Relaxed structures from a DFT study of these cases:
- a 2-atom Sn cluster on bare MgO(100)
- a single Sn adatom on bare MgO(100)
- a 3-atom Sn cluster on bare MgO(100)
- a 4-atom Sn cluster on bare MgO(100)
- a 5-atom Sn cluster on bare MgO(100)
- a 6-atom Sn cluster on bare MgO(100)

They can include metastable forms and reference structures, such as a clean host or a free molecule. Learned potentials proposed many of the starting structures, and made any amorphous part.

A slab (Mg48O48Sn6), relaxed in PBEsol with the first 32 atoms held:
102
Lattice="11.8655 0 0 0 11.8655 0 0 0 22.7" pbc="T T F"
O 1.465 1.476 2
O 4.431 1.476 2
O 7.398 1.476 2
O 10.364 1.476 2
Mg 2.948 2.96 2.04
Mg 5.915 2.96 2.04
Mg 8.881 2.96 2.04
Mg 11.847 2.96 2.04
O 1.465 4.443 2
O 4.431 4.443 2
O 7.398 4.443 2
O 10.364 4.443 2
Mg 2.948 5.926 2.04
Mg 5.915 5.926 2.04
Mg 8.881 5.926 2.04
Mg 11.847 5.926 2.04
O 1.465 7.409 2
O 4.431 7.409 2
O 7.398 7.409 2
O 10.364 7.409 2
Mg 2.948 8.892 2.04
Mg 5.915 8.892 2.04
Mg 8.881 8.892 2.04
Mg 11.847 8.892 2.04
O 1.465 10.376 2
O 4.431 10.376 2
O 7.398 10.376 2
O 10.364 10.376 2
Mg 2.948 11.859 2.04
Mg 5.915 11.859 2.04
Mg 8.881 11.859 2.04
Mg 11.847 11.859 2.04
Mg 1.466 1.475 4.135
Mg 4.431 1.476 4.133
Mg 7.397 1.475 4.136
Mg 10.364 1.474 4.134
O 2.949 2.959 4.13
O 5.914 2.959 4.13
O 8.88 2.963 4.131
O 11.848 2.963 4.131
Mg 1.471 4.436 4.131
Mg 4.431 4.441 4.134
Mg 7.391 4.436 4.13
Mg 10.364 4.438 4.136
O 2.947 5.925 4.131
O 5.915 5.924 4.13
O 8.891 5.934 4.144
O 11.838 5.934 4.144
Mg 1.47 7.41 4.136
Mg 4.432 7.411 4.135
Mg 7.392 7.41 4.136
Mg 10.364 7.411 4.108
O 2.947 8.893 4.133
O 5.915 8.893 4.133
O 8.89 8.882 4.148
O 11.839 8.882 4.148
Mg 1.471 10.383 4.132
Mg 4.432 10.376 4.136
Mg 7.392 10.383 4.133
Mg 10.364 10.38 4.135
O 2.949 11.86 4.13
O 5.913 11.861 4.13
O 8.88 11.857 4.134
O 11.848 11.857 4.134
Mg 8.878 0.009 6.249
Mg 11.851 0.008 6.245
Mg 2.951 2.956 6.227
Mg 5.911 2.957 6.227
Mg 8.88 2.95 6.231
Mg 11.847 2.95 6.23
Mg 0.027 5.882 6.226
Mg 2.958 5.925 6.23
Mg 5.905 5.926 6.23
Mg 8.835 5.88 6.226
O 7.398 7.403 6.246
Mg 0.041 8.935 6.239
Mg 2.959 8.893 6.237
Mg 5.904 8.894 6.244
Mg 8.82 8.937 6.24
O 10.366 10.364 6.243
Mg 2.952 11.862 6.23
Mg 5.911 11.862 6.23
O 1.467 1.479 6.264
O 4.431 1.478 6.265
O 7.395 1.48 6.264
O 10.365 1.482 6.252
O 1.473 4.434 6.261
O 4.431 4.443 6.265
O 7.389 4.434 6.261
O 10.364 4.447 6.264
O 1.464 7.405 6.253
O 4.431 7.408 6.262
O 1.477 10.387 6.255
O 4.431 10.377 6.264
O 7.384 10.389 6.25
O 10.368 7.391 6.377
Sn 10.321 7.606 8.661
Sn 10.231 10.518 9.249
Sn 7.91 8.589 9.883
Sn 0.594 8.623 10.281
Sn 10.082 6.361 11.229
Sn 10.029 9.14 11.91

A slab (Mg48O48Sn6), relaxed in rev-vdW-DF2 with the first 32 atoms held:
102
Lattice="11.8655 0 0 0 11.8655 0 0 0 22.7" pbc="T T F"
O 1.465 1.476 2
O 4.431 1.476 2
O 7.398 1.476 2
O 10.364 1.476 2
Mg 2.948 2.96 2.04
Mg 5.915 2.96 2.04
Mg 8.881 2.96 2.04
Mg 11.847 2.96 2.04
O 1.465 4.443 2
O 4.431 4.443 2
O 7.398 4.443 2
O 10.364 4.443 2
Mg 2.948 5.926 2.04
Mg 5.915 5.926 2.04
Mg 8.881 5.926 2.04
Mg 11.847 5.926 2.04
O 1.465 7.409 2
O 4.431 7.409 2
O 7.398 7.409 2
O 10.364 7.409 2
Mg 2.948 8.892 2.04
Mg 5.915 8.892 2.04
Mg 8.881 8.892 2.04
Mg 11.847 8.892 2.04
O 1.465 10.376 2
O 4.431 10.376 2
O 7.398 10.376 2
O 10.364 10.376 2
Mg 2.948 11.859 2.04
Mg 5.915 11.859 2.04
Mg 8.881 11.859 2.04
Mg 11.847 11.859 2.04
Mg 4.431 1.476 4.15
O 2.949 2.959 4.149
O 5.914 2.959 4.149
O 8.88 2.962 4.149
O 11.848 2.963 4.149
Mg 1.47 4.438 4.148
Mg 7.393 4.438 4.148
O 2.947 5.925 4.15
O 5.915 5.924 4.149
Mg 10.364 7.411 4.125
O 5.915 8.893 4.15
O 2.949 11.86 4.149
O 5.913 11.861 4.149
Mg 1.466 1.475 4.152
Mg 7.397 1.475 4.152
Mg 10.364 1.474 4.152
Mg 4.431 4.442 4.151
Mg 10.364 4.438 4.153
O 8.889 5.933 4.161
O 11.839 5.933 4.161
Mg 1.47 7.41 4.154
Mg 4.432 7.411 4.151
Mg 7.392 7.41 4.154
O 2.947 8.893 4.15
O 8.889 8.883 4.164
O 11.84 8.883 4.163
Mg 1.469 10.381 4.15
Mg 4.432 10.376 4.153
Mg 7.393 10.381 4.151
Mg 10.364 10.38 4.154
O 8.88 11.858 4.151
O 11.848 11.857 4.151
Mg 8.877 0.007 6.284
Mg 11.851 0.007 6.28
O 1.466 1.479 6.297
O 4.431 1.477 6.298
O 7.396 1.479 6.297
O 10.365 1.48 6.285
Mg 2.951 2.957 6.267
Mg 5.912 2.957 6.267
Mg 8.881 2.952 6.269
Mg 11.847 2.952 6.268
O 1.471 4.437 6.295
O 4.431 4.443 6.297
O 7.391 4.436 6.294
O 10.364 4.446 6.296
Mg 0.019 5.889 6.262
Mg 2.956 5.926 6.269
Mg 5.907 5.926 6.269
Mg 8.844 5.888 6.263
O 1.465 7.406 6.288
O 4.431 7.409 6.296
O 7.398 7.405 6.282
Mg 0.031 8.927 6.275
Mg 2.957 8.893 6.275
Mg 5.906 8.893 6.28
Mg 8.831 8.928 6.277
O 1.474 10.384 6.291
O 4.431 10.376 6.298
O 7.388 10.385 6.287
O 10.366 10.367 6.281
Mg 2.951 11.861 6.269
Mg 5.912 11.861 6.269
O 10.368 7.395 6.404
Sn 10.323 7.607 8.79
Sn 10.236 10.552 9.363
Sn 7.881 8.594 10.019
Sn 0.638 8.634 10.406
Sn 10.094 6.336 11.39
Sn 10.042 9.152 12.039
